Relaxed surfaces of ScPd2Sn2 (Pmmn)

Miller indices refer to the conventional cell with roughly a = 4.6 Å, b = 4.7 Å, c = 9.5 Å. A slab's termination, or an adsorbate's site, needn't be the most stable one. Unless it was free, the lattice is the bulk crystal's, which may come from another functional.

A (010) slab with S added as an adsorbate (16 Pd, 1 S, 8 Sc and 16 Sn atoms), relaxed in RPBE with the first 20 atoms held:
41
Lattice="9.3532 0 0 0 9.5959 0 0 0 22.0465" pbc="T T F"
Sn 3.507 4.702 6.114
Sn 8.184 4.702 6.114
Sn 3.507 1.468 6.152
Sn 8.184 1.468 6.152
Pd 1.169 2.975 6.238
Pd 5.846 2.975 6.238
Sc 3.507 7.858 6.386
Sc 8.184 7.858 6.386
Pd 1.169 9.478 6.392
Pd 5.846 9.478 6.392
Sn 1.169 4.745 8.415
Sn 5.846 4.745 8.415
Sc 1.169 1.639 8.541
Sc 5.846 1.639 8.541
Pd 3.507 0.045 8.628
Pd 8.184 0.045 8.628
Pd 3.507 6.317 8.637
Pd 8.184 6.317 8.637
Sn 1.169 7.905 8.622
Sn 5.846 7.905 8.622
Sn 8.184 1.672 10.822
Pd 1.151 3.256 10.914
Pd 5.864 3.256 10.914
Pd 1.134 0.007 10.965
Pd 5.881 0.007 10.965
Sn 3.507 1.707 10.998
Sc 8.184 7.919 10.96
Sc 3.507 7.993 11.011
Sn 8.184 4.836 11.119
Sn 3.507 4.863 11.093
Pd 8.184 9.574 13.099
Pd 3.507 0.108 13.179
Sc 0.983 1.866 13.334
Sc 6.032 1.866 13.334
Pd 3.507 6.631 13.284
Pd 8.184 6.605 13.279
Sn 1.18 4.93 13.382
Sn 5.835 4.93 13.382
Sn 1.181 8.114 13.364
Sn 5.834 8.114 13.364
S 8.184 2.01 14.579

A (101) slab with S added as an adsorbate (24 Pd, 1 S, 12 Sc and 24 Sn atoms), relaxed in RPBE with the first 30 atoms held:
61
Lattice="9.5287 0 0 0 10.6748 0 0 0 26.8072" pbc="T T F"
Sn 1.191 6.641 6.322
Sn 5.955 6.641 6.322
Sn 3.573 2.615 6.949
Sn 8.338 2.615 6.949
Pd 3.573 7.983 6.992
Pd 8.338 7.983 6.992
Pd 1.191 4.173 7.631
Pd 5.955 4.173 7.631
Sc 1.191 9.48 7.623
Sc 5.955 9.48 7.623
Pd 3.573 0.198 8.244
Pd 8.338 0.198 8.244
Sc 3.573 5.552 8.199
Sc 8.338 5.552 8.199
Sn 1.191 1.7 8.922
Sn 5.955 1.7 8.922
Pd 1.191 7.145 9.164
Pd 5.955 7.145 9.164
Sn 3.573 8.533 9.722
Sn 8.338 8.533 9.722
Sn 1.191 4.61 10.392
Sn 5.955 4.61 10.392
Pd 3.573 6.019 11.039
Pd 8.338 6.019 11.039
Sn 3.573 0.705 11.078
Sn 8.338 0.705 11.078
Pd 1.191 2.177 11.756
Pd 5.955 2.177 11.756
Sc 1.191 7.542 11.921
Sc 5.955 7.542 11.921
Sc 3.57 3.564 12.412
Sc 8.341 3.564 12.411
Pd 3.593 8.933 12.541
Pd 8.318 8.932 12.541
Sn 1.191 10.367 13.171
Sn 5.955 10.419 13.249
Pd 5.955 5.047 13.266
Pd 1.192 5.071 13.264
Sn 3.54 6.501 13.911
Sn 8.371 6.5 13.911
Sn 1.19 2.571 14.563
Sn 5.955 2.576 14.626
Pd 3.578 4.009 15.199
Pd 8.331 4.009 15.199
Sn 3.665 9.511 15.372
Sn 8.243 9.51 15.373
Pd 1.19 0.1 15.867
Sc 5.955 5.585 16.05
Pd 5.954 0.344 16.184
Sc 1.19 5.32 16.251
Pd 3.616 6.987 16.614
Pd 8.294 6.987 16.614
Sc 3.295 1.764 16.894
Sc 8.614 1.763 16.895
Sn 1.19 8.296 17.084
Pd 5.954 3.184 17.299
Sn 5.954 8.521 17.377
Sn 3.693 4.646 18.083
Sn 8.215 4.645 18.082
S 1.191 1.084 18.191
Pd 1.19 3.569 18.226

A (101) slab with S added as an adsorbate (24 Pd, 1 S, 12 Sc and 24 Sn atoms), relaxed in RPBE with the first 30 atoms held:
61
Lattice="9.5287 0 0 0 10.6748 0 0 0 26.8072" pbc="T T F"
Sn 1.191 6.641 6.322
Sn 5.955 6.641 6.322
Sn 3.573 2.615 6.949
Sn 8.338 2.615 6.949
Pd 3.573 7.983 6.992
Pd 8.338 7.983 6.992
Pd 1.191 4.173 7.631
Pd 5.955 4.173 7.631
Sc 1.191 9.48 7.623
Sc 5.955 9.48 7.623
Pd 3.573 0.198 8.244
Pd 8.338 0.198 8.244
Sc 3.573 5.552 8.199
Sc 8.338 5.552 8.199
Sn 1.191 1.7 8.922
Sn 5.955 1.7 8.922
Pd 1.191 7.145 9.164
Pd 5.955 7.145 9.164
Sn 3.573 8.533 9.722
Sn 8.338 8.533 9.722
Sn 1.191 4.61 10.392
Sn 5.955 4.61 10.392
Pd 3.573 6.019 11.039
Pd 8.338 6.019 11.039
Sn 3.573 0.705 11.078
Sn 8.338 0.705 11.078
Pd 1.191 2.177 11.756
Pd 5.955 2.177 11.756
Sc 1.191 7.542 11.921
Sc 5.955 7.542 11.921
Sc 3.568 3.569 12.426
Sc 8.321 3.556 12.408
Pd 8.341 8.921 12.547
Pd 3.58 8.915 12.579
Pd 1.212 5.082 13.238
Sn 1.197 10.391 13.226
Sn 5.958 10.402 13.204
Pd 5.952 5.058 13.298
Sn 3.593 6.472 13.921
Sn 8.321 6.456 13.902
Sn 1.124 2.566 14.544
Sn 5.8 2.552 14.604
Pd 8.173 3.904 15.218
Pd 3.456 4.005 15.304
Sn 3.551 9.398 15.408
Sn 8.335 9.39 15.356
Pd 5.951 0.178 16.014
Sc 1.135 5.617 16.002
Pd 1.182 0.234 16.061
Sc 5.939 5.518 16.122
Pd 8.311 6.942 16.646
Sc 8.334 1.572 16.678
Pd 3.579 6.92 16.687
Sc 3.606 1.604 16.845
Pd 1.132 3.158 17.173
Pd 6.183 3.066 17.357
Sn 1.16 8.512 17.371
Sn 5.96 8.47 17.36
Sn 8.425 4.526 18.018
Sn 3.221 4.618 18.175
S 4.489 2.546 18.982

A (001) slab with S added as an adsorbate (8 Pd, 1 S, 4 Sc and 8 Sn atoms), relaxed in RPBE with the first 8 atoms held:
21
Lattice="4.6766 4.7644 0 -4.6766 4.7644 0 0 0 22.996" pbc="T T F"
Pd -3.507 3.573 6.521
Pd 1.169 3.573 6.521
Sn 1.169 1.191 7.806
Sn -1.169 3.573 7.841
Sn 3.507 3.573 7.841
Sn 1.169 5.955 7.806
Pd -1.169 1.191 9.472
Pd -1.169 5.955 9.472
Sc -1.187 3.575 10.994
Sc -1.128 8.339 11
Sn 1.167 1.193 11.057
Sn 1.167 5.953 11.058
Pd 1.186 3.573 12.405
Pd -3.475 3.574 12.56
Pd -1.187 5.966 12.943
Pd 3.486 5.961 12.943
Sn -0.889 3.58 14.393
Sn 3.22 3.58 14.41
Sc -3.522 5.845 14.42
Sc 1.155 6.076 14.424
S 1.161 8.343 15.649

A (001) slab (8 Pd, 4 Sc and 8 Sn atoms), relaxed in r2SCAN with the first 10 atoms held:
20
Lattice="4.6001 0 0 0 4.6861 0 0 0 32.2343" pbc="T T F"
Pd 3.45 1.172 12.194
Sn 1.15 1.172 13.764
Sn 3.45 3.515 13.808
Pd 1.15 3.515 15.379
Sc 1.15 1.172 16.856
Sn 3.45 3.515 16.922
Pd 3.45 1.172 18.408
Pd 1.15 3.515 18.57
Sn 1.15 1.172 20.056
Sc 3.45 3.515 20.122
Sn 3.45 3.515 7.412
Sc 1.15 1.172 7.475
Pd 3.45 1.172 9.02
Pd 1.15 3.515 9.121
Sn 1.15 1.172 10.661
Sc 3.45 3.515 10.69
Pd 3.45 1.172 21.603
Sn 1.15 1.172 23.222
Sn 3.45 3.515 23.21
Pd 1.15 3.515 24.462

A (001) slab (16 Pd, 8 Sc and 16 Sn atoms), relaxed in r2SCAN with the first 24 atoms held:
40
Lattice="6.5666 0 0 0.1216 6.5654 0 0 0 33.7116" pbc="T T F"
Sn 1.642 0 12.127
Sn 4.986 3.283 12.127
Sc 4.925 0 12.194
Sc 1.702 3.283 12.194
Pd 0.03 1.641 13.671
Pd 3.375 4.924 13.671
Sn 1.642 0 15.241
Sn 4.986 3.283 15.241
Sn 4.925 0 15.285
Sn 1.702 3.283 15.285
Pd 3.314 1.641 16.856
Pd 0.091 4.924 16.856
Sc 1.642 0 18.333
Sc 4.986 3.283 18.333
Sn 4.925 0 18.399
Sn 1.702 3.283 18.399
Pd 0.03 1.641 19.886
Pd 3.375 4.924 19.886
Pd 3.314 1.641 20.047
Pd 0.091 4.924 20.047
Sn 1.642 0 21.533
Sn 4.986 3.283 21.533
Sc 4.925 0 21.599
Sc 1.702 3.283 21.599
Pd 3.314 1.641 7.645
Sc 1.66 0.018 8.941
Sn 1.658 3.328 8.884
Sc 4.968 3.265 8.941
Sn 5.091 6.52 8.884
Pd 0.03 1.641 10.467
Pd 3.375 4.924 10.467
Pd 3.314 1.641 10.683
Pd 0.091 4.924 10.654
Pd 0.03 1.641 23.075
Pd 3.375 4.924 23.075
Sn 1.711 0.068 24.727
Sn 4.87 0.056 24.719
Sn 1.758 3.227 24.719
Sn 4.916 3.215 24.727
Pd 0.091 4.924 25.807

A (010) slab (12 Pd, 6 Sc and 12 Sn atoms), relaxed in r2SCAN:
30
Lattice="4.6001 0 0 0 9.4058 0 0 0 26.6152" pbc="T T F"
Sn 3.45 1.376 7.417
Sn 3.45 4.538 7.382
Pd 1.15 2.872 7.511
Sc 3.45 7.655 7.561
Pd 1.15 9.244 7.632
Sn 1.15 4.616 9.637
Sc 1.15 1.547 9.766
Pd 3.45 6.183 9.817
Sn 1.15 7.713 9.844
Pd 3.45 9.36 9.86
Sn 3.45 1.555 12.111
Pd 1.15 3.107 12.054
Pd 1.15 9.299 12.145
Sn 3.45 4.662 12.184
Sc 3.45 7.724 12.198
Sc 1.15 1.681 14.417
Sn 1.15 4.744 14.431
Pd 3.45 0.107 14.47
Sn 1.15 7.851 14.504
Pd 3.45 6.299 14.561
Pd 1.15 0.046 16.755
Sn 3.45 1.693 16.771
Pd 1.15 3.223 16.798
Sc 3.45 7.859 16.85
Sn 3.45 4.789 16.978
Pd 3.45 0.162 18.983
Sc 1.15 1.751 19.054
Pd 3.45 6.534 19.104
Sn 1.15 4.868 19.233
Sn 1.15 8.03 19.198

A (101) slab (12 Pd, 6 Sc and 12 Sn atoms), relaxed in r2SCAN:
30
Lattice="4.6861 0 0 0 10.4704 0 0 0 26.6076" pbc="T T F"
Sn 1.172 6.495 7.589
Sn 3.515 2.532 8.195
Pd 3.515 7.802 8.273
Sc 1.172 9.307 8.815
Pd 1.172 4.057 8.86
Sc 3.515 5.404 9.415
Pd 3.515 0.183 9.474
Sn 1.172 1.65 10.144
Pd 1.172 7.002 10.355
Sn 3.515 8.351 10.925
Sn 1.172 4.501 11.57
Sn 3.515 0.666 12.244
Pd 3.515 5.873 12.207
Pd 1.172 2.101 12.914
Sc 1.172 7.374 13.07
Sc 3.515 3.462 13.537
Pd 3.515 8.735 13.694
Pd 1.172 4.963 14.4
Sn 1.172 10.17 14.364
Sn 3.515 6.335 15.038
Sn 1.172 2.485 15.683
Pd 3.515 3.834 16.253
Sn 3.515 9.186 16.463
Pd 1.172 0.182 17.133
Sc 1.172 5.432 17.193
Pd 3.515 6.779 17.747
Sc 3.515 1.529 17.793
Pd 1.172 3.034 18.334
Sn 1.172 8.304 18.413
Sn 3.515 4.341 19.019

A (011) slab (12 Pd, 6 Sc and 12 Sn atoms), relaxed in r2SCAN:
30
Lattice="4.6001 0 0 0 10.5085 0 0 0 26.8424" pbc="T T F"
Sc 3.45 5.137 7.732
Sn 1.15 8.917 8.117
Pd 1.15 3.791 8.366
Sn 3.45 2.307 8.822
Pd 3.45 7.563 8.927
Pd 1.15 0.954 9.492
Sn 1.15 6.19 9.591
Sn 3.45 10.048 10.174
Pd 3.45 4.625 10.43
Sc 1.15 3.252 11.059
Sc 3.45 7.249 11.621
Sn 1.15 0.49 12.312
Pd 1.15 5.819 12.354
Pd 3.45 9.614 12.983
Sn 3.45 4.318 13.136
Sn 1.15 8.22 13.706
Pd 1.15 2.924 13.859
Sn 3.45 1.54 14.531
Pd 3.45 6.719 14.488
Sc 1.15 5.289 15.221
Sc 3.45 9.286 15.784
Pd 1.15 7.913 16.413
Sn 1.15 2.49 16.668
Sn 3.45 6.348 17.251
Pd 3.45 1.076 17.35
Pd 1.15 4.975 17.915
Sn 1.15 10.231 18.02
Pd 3.45 8.747 18.476
Sn 3.45 3.621 18.725
Sc 1.15 7.401 19.111

A (100) slab (12 Pd, 6 Sc and 12 Sn atoms), relaxed in r2SCAN:
30
Lattice="4.6861 0 0 0 9.4058 0 0 0 26.4002" pbc="T T F"
Sn 3.515 7.76 7.333
Sn 3.515 4.733 7.425
Sc 3.515 1.532 7.49
Pd 1.172 3.067 7.627
Pd 1.172 9.314 7.59
Pd 3.515 0.006 9.677
Sn 1.172 4.722 9.703
Sn 1.172 1.517 9.77
Pd 3.515 6.29 9.808
Sc 1.172 7.766 9.757
Sc 3.515 1.619 11.987
Pd 1.172 3.126 11.999
Sn 3.515 4.706 12.073
Sn 3.515 7.815 12.067
Pd 1.172 9.315 12.136
Pd 3.515 0.09 14.264
Sn 1.172 1.591 14.333
Sn 1.172 4.7 14.327
Pd 3.515 6.28 14.402
Sc 1.172 7.787 14.414
Sc 3.515 1.64 16.643
Pd 1.172 3.116 16.592
Sn 3.515 7.889 16.63
Sn 3.515 4.684 16.697
Pd 1.172 9.399 16.724
Pd 3.515 0.092 18.811
Pd 3.515 6.339 18.773
Sc 1.172 7.874 18.91
Sn 1.172 4.673 18.975
Sn 1.172 1.646 19.067

A (113) slab (20 Pd, 10 Sc and 20 Sn atoms), relaxed in r2SCAN:
50
Lattice="6.5666 0 0 3.1008 13.6182 0 0 0 24.0858" pbc="T T F"
Sn 3.378 1.71 7.427
Sn 3.368 6.234 7.406
Sn 6.53 10.692 7.379
Sn 3.21 10.866 7.43
Sc 6.721 1.686 7.518
Sc 6.526 6.262 7.579
Pd 4.94 8.481 7.587
Pd 4.926 13.043 7.628
Pd 1.778 3.986 7.68
Pd 4.956 3.991 7.733
Sc 6.575 12.997 9.647
Pd 5.147 1.658 9.715
Pd 1.658 6.263 9.714
Sn 3.281 8.502 9.712
Sn 6.602 8.556 9.718
Pd 1.697 1.767 9.839
Sn 6.655 3.999 9.831
Pd 8.198 10.786 9.794
Sn 3.262 13.007 9.781
Sc 3.365 3.987 9.868
Pd 5.01 12.958 11.928
Sn 3.427 1.669 12.033
Sn 3.368 6.184 12.028
Pd 4.974 8.468 11.977
Sc 3.339 10.711 11.962
Sc 6.693 1.656 12.124
Pd 5.058 3.899 12.109
Sn 6.664 6.183 12.058
Sn 6.606 10.698 12.052
Pd 8.123 13.027 12.158
Sc 6.667 8.38 14.218
Pd 8.335 10.6 14.246
Pd 1.834 1.581 14.292
Sn 3.377 8.368 14.255
Sn 3.304 12.978 14.305
Sn 3.43 3.811 14.367
Sn 6.751 3.866 14.374
Pd 1.808 6.104 14.372
Pd 4.885 10.709 14.371
Sc 6.558 12.989 14.439
Pd 5.076 8.376 16.353
Pd 8.254 8.381 16.406
Pd 5.092 3.886 16.499
Sc 3.506 6.106 16.507
Pd 8.207 12.942 16.458
Sc 3.311 10.682 16.568
Sn 6.822 1.501 16.656
Sn 3.502 1.675 16.707
Sn 6.664 6.133 16.68
Sn 6.655 10.658 16.659
